Relaxed structures: PtSTe on ZrNCl

In the stack, the two sheets are strained by up to about 3% to share a cell.

The stack (Cl14N14Pt7S7Te7Zr14), relaxed in r2SCAN+rVV10:
63
Lattice="9.7405 0 0 4.8702 8.4355 0 0 0 26.5691" pbc="T T F"
Cl 2.087 0.404 7.06
Cl 8.347 1.605 7.06
Cl 4.87 2.812 7.057
Cl 11.133 4.018 7.059
Cl 7.654 5.22 7.059
Cl 4.176 6.426 7.06
Cl 10.434 7.632 7.059
Zr 0 0 8.83
Zr 6.261 1.203 8.83
Zr 2.782 2.412 8.83
Zr 9.043 3.616 8.83
Zr 5.567 4.821 8.83
Zr 11.828 6.023 8.83
Zr 8.35 7.231 8.83
N 4.174 0.804 9.267
N 10.434 2.009 9.267
N 6.957 3.213 9.267
N 3.479 4.418 9.267
N 9.741 5.624 9.266
N 6.263 6.83 9.267
N 12.523 8.032 9.267
N 0 0 10.967
N 6.263 1.204 10.965
N 2.78 2.409 10.965
N 9.045 3.617 10.965
N 5.566 4.822 10.965
N 11.828 6.023 10.965
N 8.35 7.23 10.966
Zr 4.175 0.803 11.396
Zr 10.435 2.009 11.398
Zr 6.957 3.214 11.396
Zr 3.478 4.418 11.397
Zr 9.741 5.624 11.399
Zr 6.262 6.829 11.398
Zr 12.524 8.033 11.397
Cl 2.09 0.396 13.182
Cl 8.35 1.616 13.177
Cl 4.866 2.809 13.165
Cl 11.129 4.012 13.185
Cl 7.648 5.227 13.182
Cl 4.171 6.426 13.184
Cl 10.447 7.633 13.177
Te 7.961 0.567 16.87
Te 1.701 1.781 16.867
Te 5.183 2.984 16.88
Te 8.662 4.185 16.867
Te 12.138 5.393 16.865
Te 5.878 6.597 16.864
Te 9.35 7.803 16.871
Pt 0.311 0.169 18.364
Pt 3.788 1.376 18.368
Pt 7.27 2.579 18.369
Pt 10.748 3.786 18.365
Pt 4.485 4.993 18.367
Pt 7.962 6.195 18.366
Pt 11.441 7.398 18.366
S 5.875 0.972 19.61
S 9.358 2.177 19.609
S 3.094 3.386 19.609
S 6.572 4.59 19.61
S 10.049 5.793 19.609
S 13.529 6.999 19.609
S 7.267 8.204 19.61
